Relaxed point defects in NaHo9Si6O26 (P3)

Each is one defect in a periodic cell, named by the atoms that it adds and removes. Nearby atoms may have rearranged, and its site needn't be the most stable one. Unless it was free, the lattice is the bulk crystal's, which may come from another functional.

Na in place of one O atom (Ho27Na4O77Si18, charge +1), loosely relaxed in r2SCAN:
126
Lattice="9.2856 0 -6.7298 -4.6428 8.0415 -6.7298 4.6428 8.0415 6.7298" pbc="T T T"
Ho 4.603 8.106 -10.182
O 2.026 8.716 -9.786
O 5.349 5.134 -9.724
O 6.59 10.023 -9.681
O 6.388 7.41 -8.84
O 7.762 5.15 -8.558
Si 6.277 5.814 -8.593
O 0.668 6.725 -8.48
O 3.343 6.872 -8.525
Si 1.95 7.701 -8.517
O 4.288 9.671 -8.45
Si 5.718 10.434 -8.37
O 5.519 12.044 -8.314
O 1.791 8.739 -7.254
O 5.517 5.463 -7.19
O 6.635 9.898 -7.13
Ho 9.19 5.395 -6.778
Na 5.973 7.757 -6.747
Na -4.584 8.064 -6.725
Na 3.809 8.144 -6.701
O 7.441 3.591 -6.37
O 8.392 7.671 -6.356
O -0.768 7.849 -6.386
O 2.741 11.425 -6.359
O 2.798 4.615 -6.304
O 7.395 12.651 -6.287
O 1.274 6.454 -5.169
Ho 5.781 0.787 -5.109
Ho 2.484 2.632 -5.054
O 4.693 2.683 -5.056
Si 8.224 2.974 -5.066
O 9.649 3.781 -5.076
Ho 5.686 4.601 -5.095
Si 2.705 5.66 -5.067
Ho 1.084 8.833 -5.077
O 9.278 10.611 -5.086
Ho -2.192 10.668 -5.056
O 4.998 11.744 -5.103
Ho 10.329 12.556 -5.119
O 5.909 14.485 -5.112
O 8.316 1.386 -5.036
O -1.623 5.866 -4.973
O 4.008 6.591 -5.024
Si -1.625 7.506 -5.031
O -3.022 8.269 -4.986
Ho 7.112 10.628 -5.021
O 0.002 10.691 -5.038
Si 3.577 10.931 -5.048
Si 7.336 13.68 -5.022
Si 7.72 7.261 -4.854
O 3.694 9.346 -4.942
O 8.644 14.591 -4.934
O 6.393 8.223 -4.719
O 7.396 3.557 -3.782
O -0.634 7.98 -3.814
O 2.779 11.551 -3.77
O 2.543 4.73 -3.734
O 8.772 7.809 -3.689
O 7.156 12.704 -3.721
Ho 0.114 5.342 -3.389
Ho 4.656 13.35 -3.374
Ho 9.439 5.359 -3.317
Ho 4.639 7.998 -3.336
O 2.006 2.044 -2.953
O 5.384 5.435 -3.016
O 1.959 8.712 -3.001
O 11.359 8.66 -2.994
O 0.732 13.36 -2.994
O 6.669 10.11 -2.896
O -0.336 1.759 -1.825
O 4.666 2.676 -1.769
O 6.295 7.527 -1.757
O 4.287 9.72 -1.812
O -0.009 10.733 -1.753
Ho 3.56 0.783 -1.701
Si 1.097 2.482 -1.674
Ho 6.808 2.709 -1.724
Ho 3.568 4.549 -1.669
O 7.78 5.301 -1.717
Si 6.272 5.915 -1.724
O 0.666 6.763 -1.717
O 3.343 6.888 -1.71
Si 1.976 7.738 -1.689
Si 11.372 7.716 -1.659
Ho -0.966 8.817 -1.727
Ho 8.21 8.836 -1.668
Ho 2.172 10.75 -1.73
O 9.317 10.696 -1.665
Ho 11.486 10.736 -1.745
Ho -1.078 12.624 -1.673
Ho 8.191 12.552 -1.703
O 3.085 13.337 -1.744
Si 1.583 13.959 -1.742
O 0.94 4.108 -1.622
O 10.127 6.675 -1.616
Si 5.696 10.494 -1.643
O 5.466 12.107 -1.611
O 5.453 5.264 -0.484
O 1.753 8.792 -0.473
O 11.22 8.789 -0.454
O 0.799 13.359 -0.452
O 2 1.996 -0.417
O 6.61 10.04 -0.384
Ho 9.264 5.37 -0.01
Na 4.72 8.018 0.023
Ho 4.52 13.424 -0.036
O 2.825 11.52 0.301
O 8.564 7.944 0.372
O 2.821 4.583 0.46
O 1.298 6.451 1.531
Ho 5.687 4.589 1.633
O 3.664 9.312 1.644
Si 3.574 10.903 1.622
Si 2.718 5.647 1.68
O 7.685 5.888 1.668
Si 7.695 7.53 1.698
Ho 1.172 8.782 1.69
O 4.987 11.745 1.679
O 4.039 6.534 1.766
O 6.284 8.264 1.781
O 2.648 11.399 2.864
O 2.493 4.735 3.031
O 8.648 7.956 2.954
Ho 4.623 8.075 3.32
O 6.283 7.525 4.867
O 3.476 6.904 5.007

Na in place of one O atom (Ho27Na4O77Si18, charge +3), loosely relaxed in r2SCAN:
126
Lattice="9.2856 0 -6.7298 -4.6428 8.0415 -6.7298 4.6428 8.0415 6.7298" pbc="T T T"
Ho 4.63 8.32 -10.152
O 1.947 8.884 -9.677
O 6.478 10.093 -9.722
O 5.458 4.938 -9.607
O 6.318 7.445 -8.87
O 4.125 10.207 -8.714
O 3.462 7.045 -8.557
Si 6.245 5.879 -8.522
O 7.733 5.209 -8.373
O 0.805 6.762 -8.422
Si 2.048 7.812 -8.445
Ho -1.067 8.652 -8.39
Si 5.664 10.66 -8.415
O 5.782 12.291 -8.294
O 5.374 5.569 -7.191
O 6.469 9.99 -7.162
O 1.874 8.767 -7.128
Ho 9.252 5.546 -6.763
Ho -0.128 5.477 -6.739
Na 4.768 7.938 -6.637
O -0.761 7.772 -6.376
O 8.505 7.794 -6.374
O 7.03 3.399 -6.277
O 2.81 11.547 -6.284
O 2.966 4.622 -6.169
Si 8.394 2.543 -6.086
O 7.667 12.633 -6.148
O 9.539 3.55 -5.466
Ho 5.323 4.525 -5.298
O 0.116 10.704 -5.167
O 5.999 14.521 -5.188
Ho 5.754 0.807 -5.073
O 1.248 6.41 -5.069
O -3.04 8.362 -5.056
Ho -2.101 10.655 -5.081
O 5.06 11.824 -5.114
Ho 1.115 12.636 -5.081
Ho 10.271 12.619 -5.111
O 8.129 1.358 -5.043
O 4.491 2.549 -4.995
Si 7.726 7.425 -4.966
Si -1.646 7.568 -4.996
Ho 1.156 8.796 -5.025
O 3.78 9.382 -5.046
Ho 7.088 10.639 -5.049
O 9.299 10.648 -4.96
Si 3.661 10.967 -5.024
Si 7.407 13.712 -4.952
Si 2.664 5.624 -4.906
O 7.851 5.778 -4.882
O -1.664 5.935 -4.863
O 6.321 8.164 -4.906
O 8.733 14.597 -4.762
O 3.995 6.494 -4.701
Na 7.808 3.474 -3.771
O 8.752 7.911 -3.765
O -0.708 8.239 -3.846
O 2.425 4.572 -3.673
O 2.875 11.53 -3.707
O 7.096 12.776 -3.644
Ho 0.017 5.148 -3.353
Ho 4.625 8.188 -3.356
Ho 4.734 13.392 -3.355
Ho 9.657 5.671 -3.328
O 5.74 4.701 -3.123
O 1.148 1.986 -3.024
O 2.112 8.699 -3.044
O 11.418 8.83 -2.996
O 6.441 9.986 -2.961
O 0.744 13.314 -2.965
O 6.293 7.254 -2.043
O 7.944 5.149 -1.894
Si 6.38 5.65 -1.941
Ho 11.167 10.906 -1.851
O 4.445 2.543 -1.77
O 0.649 6.774 -1.842
Si 1.993 7.695 -1.754
Si 1.598 13.989 -1.76
Ho 3.525 4.496 -1.666
O 3.365 6.826 -1.733
O 12.674 6.99 -1.716
Ho -1.146 8.844 -1.699
Ho 8.126 8.803 -1.669
O 4.226 9.764 -1.671
O -0.07 10.725 -1.725
Ho 2.13 10.711 -1.717
O 9.071 10.736 -1.658
Ho 8.124 12.705 -1.66
O 3.129 13.456 -1.733
O 10.02 6.922 -1.635
Si 11.334 7.89 -1.648
Si 5.655 10.509 -1.613
O 5.54 12.134 -1.553
Ho -1.056 12.646 -1.626
Si 1.001 2.535 -1.514
O 0.975 4.155 -1.535
Ho 6.521 2.714 -1.352
O -0.473 2.057 -0.899
O 5.58 5.033 -0.644
O 2.136 1.994 -0.521
O 1.768 8.752 -0.538
O 11.097 8.951 -0.467
O 6.578 9.952 -0.399
O 0.811 13.49 -0.432
Ho 9.216 5.448 -0.015
Na 4.731 7.998 -0.047
Na 0.115 15.751 0.054
O 2.856 4.575 0.433
O 8.524 7.833 0.35
O 2.626 11.497 0.378
O 4.974 11.779 1.442
O 1.433 6.531 1.517
Si 2.816 5.654 1.627
Ho 1.189 8.866 1.59
O 3.636 9.326 1.586
Si 3.578 10.924 1.58
O 7.686 5.86 1.711
O 4.175 6.489 1.697
Si 7.696 7.492 1.717
Ho 6.955 10.592 1.7
O 6.306 8.264 1.793
O 2.525 4.751 2.969
O 8.662 7.864 2.977
O 2.953 11.492 2.978
Ho 4.592 8.081 3.247
O 6.224 7.56 4.81

Na in place of one O atom (Ho27Na4O77Si18, charge -1), loosely relaxed in r2SCAN:
126
Lattice="9.2856 0 -6.7298 -4.6428 8.0415 -6.7298 4.6428 8.0415 6.7298" pbc="T T T"
Ho 4.701 8.18 -10.132
O 1.922 8.862 -9.765
O 6.44 9.955 -9.675
O 5.441 5.054 -9.6
O 6.446 7.387 -8.756
O 3.307 6.88 -8.7
O 0.626 6.76 -8.609
Si 1.928 7.725 -8.609
Si 6.299 5.802 -8.449
O 7.758 5.09 -8.33
O 4.299 9.675 -8.289
Si 5.732 10.442 -8.282
O 5.633 12.052 -8.24
O 1.844 8.62 -7.243
O 5.382 5.556 -7.12
O 6.745 9.935 -7.088
Ho 0.036 5.426 -6.762
Na 3.845 7.842 -6.682
Na 9.212 16.021 -6.725
Na 6.156 7.885 -6.596
O -0.745 7.85 -6.453
O 2.519 4.82 -6.37
O 7.117 3.223 -6.261
O 8.488 7.638 -6.302
O 7.315 12.888 -6.322
O 2.537 11.078 -6.16
O 9.642 3.648 -5.292
O 9.408 10.911 -5.274
O 5.011 11.83 -5.278
Ho 5.787 1.007 -5.181
Ho 1.056 8.944 -5.173
Ho 10.342 8.903 -5.169
Ho 2.5 2.614 -5.08
O 4.624 2.87 -5.087
Si 8.199 2.909 -5.095
Si -1.594 7.58 -5.075
O -3.048 8.237 -5.068
O -0.046 10.795 -5.072
Si 3.726 10.841 -5.07
Ho 10.414 12.766 -5.081
O 8.322 1.314 -4.967
Ho 5.852 4.851 -5.013
Si 2.577 5.654 -4.965
O 1.16 6.48 -4.974
O 4.173 9.311 -5.022
Ho -2.22 10.652 -5.032
Ho 7.273 10.671 -4.974
Ho 1.138 12.601 -5.03
O -1.543 5.952 -4.918
Si 7.372 13.74 -4.934
O 5.969 14.586 -4.913
O 3.876 6.544 -4.846
O 8.745 14.547 -4.809
O 6.297 7.22 -4.615
Si 7.952 7.161 -4.625
O 8.351 8.812 -4.129
O -0.717 8.325 -3.925
O 7.554 3.536 -3.709
O 2.45 4.598 -3.73
O 3.049 11.465 -3.704
O 7.22 12.623 -3.726
Ho 0.024 5.128 -3.354
Ho 9.31 5.147 -3.359
Ho 4.667 13.231 -3.397
Ho 4.711 7.984 -3.309
O 2.047 8.774 -3.147
O 11.209 8.803 -3.054
O 1.821 1.95 -3.014
O 6.315 9.918 -3.032
O 0.85 13.072 -2.877
O 5.423 5.223 -2.827
O 0.597 6.815 -1.936
Si 1.937 7.755 -1.868
Ho 8.177 8.767 -1.855
Ho 3.554 0.771 -1.786
O 10.067 6.72 -1.812
O 3.284 6.875 -1.778
Si 11.324 7.738 -1.82
O -0.051 10.73 -1.765
O -0.379 1.718 -1.723
O 4.639 2.642 -1.69
Ho 6.812 2.7 -1.672
O 6.298 7.437 -1.666
Ho -0.924 8.788 -1.716
O 9.25 10.673 -1.729
Ho 11.431 10.735 -1.727
Ho 2.157 10.793 -1.734
O 5.477 12.072 -1.659
Ho -1.096 12.635 -1.662
O 3.131 13.321 -1.665
Si 1.626 13.926 -1.732
Si 1.059 2.444 -1.646
O 0.944 4.061 -1.614
Ho 3.552 4.528 -1.632
Si 6.297 5.824 -1.583
O 4.22 9.684 -1.557
Si 5.637 10.448 -1.637
Ho 8.197 12.559 -1.625
O 7.769 5.116 -1.476
O 1.62 8.787 -0.638
O 2.064 1.973 -0.465
O 11.238 8.681 -0.504
O 6.755 10.104 -0.512
O 0.772 13.556 -0.406
O 5.402 5.274 -0.339
Ho 0.106 5.517 0.023
Ho 9.491 5.545 -0.025
Na 4.621 7.896 0.019
O 8.624 7.869 0.26
O 2.729 11.55 0.331
O 2.683 4.706 0.436
O 5.009 11.698 1.527
Si 7.721 7.583 1.602
O 6.273 8.268 1.611
O 3.582 9.325 1.6
Si 3.569 10.921 1.572
O 7.753 5.943 1.746
O 1.405 6.569 1.678
Si 2.755 5.656 1.761
O 4.147 6.441 1.894
O 8.592 8.302 2.776
O 2.888 11.522 2.935
O 2.509 4.619 3.011
Ho 4.677 8.192 3.254
O 6.316 7.461 4.671
O 3.434 6.927 4.763

Na in place of one O atom (Ho27Na4O77Si18, charge -3), loosely relaxed in r2SCAN:
126
Lattice="9.2856 0 -6.7298 -4.6428 8.0415 -6.7298 4.6428 8.0415 6.7298" pbc="T T T"
Ho 4.637 8.179 -10.172
O 1.988 8.778 -9.76
O 6.436 9.978 -9.702
O 5.402 4.946 -9.628
O 6.345 7.355 -8.844
O 3.361 6.862 -8.645
Si 1.973 7.695 -8.553
Si 6.249 5.769 -8.53
O 0.695 6.714 -8.509
O 7.738 5.127 -8.404
O 4.25 9.741 -8.377
Si 5.716 10.431 -8.301
O 5.707 12.043 -8.271
O 5.396 5.506 -7.161
O 1.894 8.634 -7.221
O 6.621 9.829 -7.095
Ho -0.06 5.431 -6.743
Na 4.009 8.053 -6.7
Na 9.247 15.994 -6.743
Ho 9.138 5.781 -6.607
Na 6.364 7.62 -6.617
O 8.567 7.9 -6.575
O -0.786 7.816 -6.458
O 7.24 13.008 -6.428
O 7.105 3.289 -6.32
O 2.645 4.725 -6.327
O 2.464 11.048 -6.093
O 9.565 3.735 -5.261
O 9.362 10.782 -5.313
O 4.96 11.846 -5.262
Ho 10.254 8.685 -5.204
Ho 5.788 0.87 -5.13
O 8.306 1.317 -5.067
Si 8.151 2.914 -5.141
Ho 5.71 4.7 -5.067
Si -1.626 7.548 -5.067
O -3.059 8.249 -5.059
Ho 1.104 8.889 -5.134
Ho 10.355 12.644 -5.106
Ho 2.452 2.649 -5.047
O 4.609 2.689 -5.006
Si 2.63 5.678 -5.007
O 1.197 6.472 -5.048
Ho -2.206 10.692 -5.039
Si 3.668 10.889 -5.003
O -1.595 5.92 -4.925
O 3.926 6.596 -4.935
O 4.077 9.358 -4.927
Ho 7.271 10.274 -4.91
O -0.035 10.673 -4.911
Si 7.367 13.657 -4.95
O 5.976 14.531 -4.846
O 8.726 14.505 -4.804
O 6.407 7.851 -4.579
Si 7.858 7.024 -4.22
O -0.693 8.201 -3.92
O 7.427 3.428 -3.75
O 8.524 8.745 -3.84
O 7.29 12.484 -3.812
O 2.508 4.664 -3.73
O 3.041 11.526 -3.636
Ho 4.585 13.318 -3.387
Ho 9.191 5.067 -3.298
Ho 0.056 5.199 -3.308
Ho 4.701 8.019 -3.278
O 11.345 8.735 -3.101
O 2.064 8.753 -3.137
O 1.828 2.011 -2.958
O 5.383 5.383 -2.981
O 6.359 9.963 -2.91
O 0.818 13.111 -2.935
O 0.621 6.844 -1.939
Si 6.502 5.872 -1.835
O 10.069 6.695 -1.805
Si 11.316 7.72 -1.822
Si 1.951 7.778 -1.814
Ho -0.947 8.858 -1.775
Ho 11.401 10.731 -1.759
O -0.114 10.808 -1.776
Si 1.552 13.948 -1.758
Ho 3.502 0.753 -1.746
O -0.382 1.825 -1.695
O 4.619 2.602 -1.744
Ho 3.653 4.584 -1.658
O 3.3 6.897 -1.73
Ho 8.12 8.792 -1.691
Ho 2.094 10.829 -1.727
Ho 8.145 12.532 -1.671
Ho -1.173 12.691 -1.726
O 3.09 13.436 -1.682
Si 1.065 2.539 -1.594
Ho 6.779 2.714 -1.614
O 4.184 9.726 -1.57
Si 5.59 10.496 -1.587
O 9.227 10.679 -1.606
O 5.455 12.121 -1.642
O 1.009 4.159 -1.533
O 6.251 7.464 -1.527
O 7.851 4.943 -1.436
O 1.662 8.9 -0.675
O 5.577 5.133 -0.583
O 11.178 8.696 -0.529
O 2.033 1.986 -0.415
O 6.65 10.128 -0.415
O 0.743 13.491 -0.429
Ho 9.535 5.499 -0.01
Na 4.645 7.954 0.038
O 2.783 11.61 0.305
O 8.651 7.866 0.369
O 3.216 4.495 0.55
O 1.763 6.63 0.933
Ho 5.646 4.545 1.563
Si 2.867 5.694 1.602
O 3.668 9.36 1.566
Si 3.566 10.943 1.572
O 4.995 11.759 1.589
O 7.651 5.884 1.68
Si 7.696 7.522 1.665
O 6.324 8.338 1.7
O 4.236 6.501 1.882
O 2.377 4.838 2.923
O 8.613 7.993 2.932
O 2.819 11.494 2.911
Ho 4.619 8.252 3.279
O 6.213 7.506 4.741
O 3.455 6.95 4.825

Na in place of one O atom (Ho27Na4O77Si18, charge +2, atomic moments summing to 0.6 μB), relaxed in r2SCAN:
126
Lattice="9.2856 0 -6.7298 -4.6428 8.0415 -6.7298 4.6428 8.0415 6.7298" pbc="T T T"
Ho 4.66 8.181 -10.142
O 2.074 8.795 -9.732
O 6.421 10.067 -9.73
O 5.453 4.975 -9.58
O 6.309 7.437 -8.761
O 0.813 6.746 -8.477
O 3.476 6.967 -8.526
Si 2.079 7.77 -8.468
O 4.2 9.946 -8.483
O 7.743 5.22 -8.368
Si 6.239 5.855 -8.446
Ho -1.02 8.687 -8.392
Si 5.689 10.574 -8.35
O 5.645 12.213 -8.315
O 1.837 8.751 -7.182
O 5.388 5.455 -7.122
O 6.617 10.006 -7.147
Ho 0.023 5.455 -6.747
Na 4.706 7.954 -6.662
O 7.12 3.364 -6.393
O -0.725 7.78 -6.39
O 8.522 7.817 -6.358
O 2.539 4.761 -6.339
O 2.835 11.577 -6.3
O 7.576 12.652 -6.191
Si 8.451 2.491 -6.15
O 9.593 3.509 -5.529
O 0.121 10.722 -5.16
O 5.987 14.538 -5.153
Ho 5.775 0.919 -5.058
O 8.234 1.282 -5.119
O 4.499 2.701 -5.125
Ho 5.633 4.562 -5.112
O -3.03 8.324 -5.079
Ho -2.086 10.642 -5.077
O 5.062 11.807 -5.108
Ho 1.127 12.65 -5.064
Ho 10.305 12.628 -5.082
Si 2.607 5.657 -4.98
O 7.796 5.77 -4.951
O 1.172 6.458 -4.953
Si 7.704 7.422 -4.992
Si -1.621 7.558 -5.026
Ho 1.169 8.806 -5.047
O 3.739 9.379 -5.02
Ho 7.099 10.657 -5.024
O 9.299 10.657 -4.953
Si 3.654 10.965 -5.03
Si 7.383 13.705 -4.959
O -1.646 5.929 -4.876
O 3.908 6.561 -4.896
O 6.286 8.122 -4.914
O 8.746 14.539 -4.779
O -0.727 8.275 -3.866
O 8.699 7.863 -3.75
O 2.472 4.58 -3.749
O 2.871 11.555 -3.72
O 7.114 12.746 -3.657
Na 8.362 2.988 -3.645
Ho -0.005 5.159 -3.364
Ho 4.608 8.07 -3.372
Ho 4.719 13.366 -3.36
Ho 9.554 5.645 -3.325
O 1.231 1.977 -3.048
O 5.381 5.324 -3.042
O 2.064 8.716 -3.036
O 11.381 8.814 -2.992
O 6.445 9.959 -2.984
O 0.763 13.335 -2.942
O 4.516 2.592 -1.889
O 7.832 5.289 -1.844
Si 6.285 5.832 -1.797
O 0.607 6.794 -1.832
O 6.247 7.443 -1.771
Si 1.951 7.715 -1.751
O -0.062 10.741 -1.77
Ho 11.156 10.887 -1.837
Ho 3.54 4.539 -1.698
O 3.31 6.842 -1.721
O 12.693 6.992 -1.726
Si 11.335 7.864 -1.653
Ho -1.097 8.83 -1.702
Ho 8.117 8.796 -1.656
O 4.21 9.709 -1.704
Si 5.628 10.474 -1.66
Ho 2.144 10.727 -1.723
O 9.069 10.714 -1.719
O 3.145 13.437 -1.682
Si 1.622 13.989 -1.723
O 0.985 4.151 -1.576
O 10.046 6.864 -1.641
O 5.455 12.088 -1.645
Ho -1.067 12.651 -1.634
Ho 8.108 12.665 -1.633
Si 1.063 2.532 -1.546
Ho 6.579 2.723 -1.423
O -0.388 1.982 -0.948
O 2.224 2.042 -0.552
O 5.54 5.062 -0.56
O 1.726 8.77 -0.533
O 11.101 8.924 -0.469
O 6.577 10.018 -0.425
O 0.8 13.478 -0.417
Ho 9.217 5.447 -0.003
Ho -0.015 5.508 -0.044
Na 4.691 8.03 -0.023
Na 0.1 15.745 0.056
O 2.842 4.588 0.442
O 8.552 7.884 0.355
O 2.588 11.444 0.39
O 1.39 6.507 1.544
O 4.936 11.754 1.474
Ho 1.171 8.851 1.605
O 3.614 9.307 1.619
Si 3.546 10.905 1.594
Si 2.784 5.642 1.655
O 7.71 5.911 1.741
O 4.135 6.49 1.745
Si 7.712 7.545 1.71
Ho 6.969 10.648 1.662
O 6.294 8.27 1.757
O 2.489 4.723 2.989
O 8.656 8.018 2.952
O 2.906 11.489 2.981
Ho 4.628 8.076 3.259
O 6.264 7.562 4.837

Na in place of one O atom (Ho27Na4O77Si18, charge -2, atomic moments summing to 0.6 μB), loosely relaxed in r2SCAN:
126
Lattice="9.2856 0 -6.7298 -4.6428 8.0415 -6.7298 4.6428 8.0415 6.7298" pbc="T T T"
Ho 4.623 8.196 -10.168
O 2.008 8.781 -9.763
O 6.449 9.983 -9.689
O 5.405 4.948 -9.627
O 6.333 7.371 -8.853
O 3.351 6.847 -8.647
Si 1.97 7.693 -8.557
Si 6.243 5.786 -8.536
O 0.68 6.724 -8.527
O 7.74 5.163 -8.419
O 4.255 9.741 -8.367
Si 5.721 10.429 -8.289
O 5.699 12.042 -8.255
O 5.415 5.517 -7.154
O 1.892 8.631 -7.225
O 6.64 9.84 -7.085
Ho -0.07 5.439 -6.757
Ho 9.159 5.765 -6.658
Na 4.003 8.016 -6.69
Na 9.246 15.993 -6.748
Na 6.382 7.635 -6.632
O 8.599 7.887 -6.571
O -0.788 7.825 -6.461
O 7.235 13.022 -6.432
O 7.142 3.362 -6.333
O 2.7 4.699 -6.31
O 2.464 11.044 -6.1
O 9.573 3.751 -5.257
O 9.351 10.792 -5.276
O 4.962 11.847 -5.278
Ho 5.786 0.854 -5.123
O 8.287 1.33 -5.077
Si 8.16 2.927 -5.15
Ho 5.662 4.663 -5.078
O 1.197 6.457 -5.069
Si -1.63 7.556 -5.072
O -3.062 8.259 -5.055
Ho 1.098 8.895 -5.148
Ho 10.358 12.668 -5.104
Ho 2.456 2.641 -5.043
O 4.627 2.703 -5.019
Si 2.63 5.665 -5.001
Ho -2.211 10.693 -5.035
Si 3.674 10.882 -5.018
Si 7.365 13.665 -4.951
O -1.599 5.925 -4.935
O 3.924 6.581 -4.908
O 4.096 9.355 -4.937
Ho 7.27 10.281 -4.917
O -0.041 10.686 -4.93
O 5.97 14.536 -4.84
O 8.726 14.509 -4.799
O 6.358 7.824 -4.585
Si 7.787 7.036 -4.197
O -0.688 8.196 -3.923
O 8.565 8.602 -3.876
O 7.453 3.482 -3.764
O 7.279 12.484 -3.823
O 2.497 4.658 -3.72
O 3.045 11.519 -3.651
Ho 4.597 13.292 -3.39
Ho 9.214 5.039 -3.273
Ho 0.056 5.194 -3.328
Ho 4.672 8.022 -3.265
O 2.082 8.742 -3.154
O 11.339 8.76 -3.103
O 1.808 2.016 -2.963
O 5.408 5.352 -2.976
O 6.41 9.951 -2.912
O 0.817 13.097 -2.928
O 0.634 6.837 -1.94
Si 6.479 5.865 -1.801
O 10.039 6.721 -1.844
Si 11.306 7.734 -1.832
Si 1.96 7.776 -1.831
Ho -0.947 8.847 -1.782
Ho 11.401 10.747 -1.769
O -0.09 10.784 -1.759
Si 1.558 13.943 -1.76
Ho 3.492 0.764 -1.749
O -0.396 1.819 -1.685
O 4.625 2.607 -1.742
O 3.3 6.887 -1.717
Ho 8.148 8.776 -1.681
Ho 2.114 10.827 -1.743
Ho 8.145 12.528 -1.68
Ho -1.152 12.674 -1.712
O 3.092 13.41 -1.689
Si 1.05 2.537 -1.593
Ho 6.787 2.711 -1.616
Ho 3.647 4.582 -1.646
O 4.211 9.734 -1.587
Si 5.626 10.488 -1.591
O 9.227 10.67 -1.644
O 5.489 12.116 -1.64
O 0.977 4.158 -1.53
O 6.255 7.468 -1.533
O 7.843 4.946 -1.429
O 1.7 8.886 -0.676
O 5.551 5.147 -0.552
O 11.154 8.7 -0.533
O 2.028 1.994 -0.419
O 6.676 10.114 -0.414
O 0.745 13.502 -0.427
Ho 9.535 5.511 -0.008
Na 4.653 7.945 0.038
O 2.763 11.601 0.305
O 8.641 7.855 0.364
O 3.143 4.53 0.544
O 1.645 6.612 1.137
Ho 1.027 8.776 1.489
Ho 5.656 4.552 1.577
O 3.636 9.359 1.556
Si 3.57 10.947 1.562
O 5.003 11.752 1.559
Si 2.845 5.685 1.655
O 7.66 5.893 1.704
Si 7.69 7.53 1.67
O 6.308 8.333 1.696
O 4.212 6.503 1.895
O 8.609 8.052 2.914
O 2.841 11.506 2.909
O 2.404 4.788 2.964
Ho 4.609 8.256 3.284
O 6.217 7.497 4.724
O 3.433 6.945 4.817

Na in place of one Ho atom (Ho26Na4O78Si18, charge -2), relaxed in r2SCAN:
126
Lattice="9.2856 0 -6.7298 -4.6428 8.0415 -6.7298 4.6428 8.0415 6.7298" pbc="T T T"
Ho 4.653 8.117 -10.135
O 5.408 5.298 -9.712
O 2.007 8.689 -9.731
O 6.593 9.998 -9.72
O 6.287 7.508 -8.568
O 3.462 6.908 -8.521
O 4.305 9.829 -8.515
O 7.747 5.295 -8.42
Si 6.239 5.9 -8.443
O 0.819 6.657 -8.426
Si 2.058 7.701 -8.438
Si 5.761 10.532 -8.417
O 5.712 12.146 -8.348
O 5.402 5.298 -7.187
O 1.93 8.722 -7.187
O 6.679 10.013 -7.175
Ho 9.288 5.358 -6.662
Na 4.662 8.072 -6.718
O 7.417 3.446 -6.394
O 2.586 4.698 -6.387
O -0.718 7.93 -6.386
O 8.567 7.935 -6.396
O 2.616 11.361 -6.265
O 7.417 12.664 -6.268
O 4.978 11.745 -5.154
O 5.91 14.517 -5.154
Ho 5.79 0.853 -5.074
O 4.609 2.701 -5.09
Si 8.204 2.888 -5.067
O 9.629 3.662 -5.099
Ho 5.736 4.609 -5.074
Si 2.669 5.658 -5.065
O -1.593 5.879 -5.081
O 7.647 5.912 -5.1
O 1.25 6.479 -5.078
Si -1.592 7.518 -5.066
Si 7.689 7.533 -5.069
Ho 1.155 8.846 -5.101
Ho 10.412 8.809 -5.074
Ho 7.132 10.637 -5.075
Ho -2.217 10.7 -5.076
O -0.001 10.676 -5.089
O 9.324 10.74 -5.091
Ho 10.334 12.655 -5.1
O 8.315 1.289 -5.025
O 4 6.53 -5.005
O -3.012 8.235 -5.005
O 6.248 8.234 -5.027
Si 3.562 10.927 -5.019
Si 7.326 13.7 -5.021
O 3.666 9.336 -4.912
O 8.653 14.583 -4.917
O 7.218 3.341 -3.851
O 8.573 8.161 -3.852
O 2.551 4.654 -3.784
O -0.664 7.914 -3.783
O 2.831 11.588 -3.705
O 7.121 12.734 -3.707
Ho 4.709 7.991 -3.404
Ho 4.644 13.4 -3.401
Ho 0.001 5.359 -3.348
Na 9.286 5.359 -3.348
O 1.993 2.027 -2.983
O 5.368 5.375 -2.99
O 1.885 8.75 -2.981
O 11.257 8.748 -2.989
O 6.524 9.995 -3.002
O 0.757 13.477 -3.002
O -0.36 1.685 -1.838
O 4.649 2.662 -1.755
O 12.548 6.849 -1.784
O 3.362 6.882 -1.841
O 6.366 7.438 -1.78
O 4.256 9.628 -1.789
O 0.013 10.731 -1.755
O 9.271 10.725 -1.756
Ho 3.546 0.801 -1.696
Si 1.056 2.448 -1.714
Ho 6.83 2.701 -1.708
O 0.826 4.057 -1.692
Ho 3.525 4.541 -1.713
Si 6.246 5.826 -1.685
O 0.716 6.725 -1.69
Si 1.994 7.727 -1.714
Si 11.212 7.76 -1.686
Ho -1.052 8.817 -1.713
Ho 8.215 8.816 -1.708
Si 5.645 10.447 -1.708
Ho 2.177 10.706 -1.695
Ho 11.46 10.758 -1.711
O 5.36 12.042 -1.697
Ho -1.112 12.601 -1.71
Ho 8.21 12.61 -1.696
O 3.11 13.457 -1.695
Si 1.587 14.01 -1.707
O 7.668 5.06 -1.614
O 9.838 6.912 -1.615
O 1.996 2.025 -0.459
O 1.894 8.752 -0.457
O 6.595 10.05 -0.458
O 0.767 13.382 -0.459
O 5.335 5.289 -0.444
O 11.204 8.814 -0.443
Ho 9.289 5.357 -0.146
Na 4.662 8.007 0.012
Na 13.891 8.042 0.013
Ho 4.647 13.4 -0.041
O 2.589 4.697 0.333
O 2.779 11.489 0.345
O 8.538 8.133 0.464
O 7.687 5.896 1.573
O 1.301 6.504 1.631
Ho 7.089 10.657 1.629
Ho 5.651 4.583 1.655
Si 2.684 5.657 1.661
O 4.013 6.553 1.702
Si 7.686 7.531 1.709
O 3.661 9.351 1.727
Si 3.572 10.939 1.667
O 4.991 11.759 1.651
O 6.257 8.236 1.814
O 2.786 4.576 2.876
O 2.763 11.546 2.947
O 8.622 7.832 3.025
Ho 4.574 8.006 3.326
O 6.215 7.58 4.945
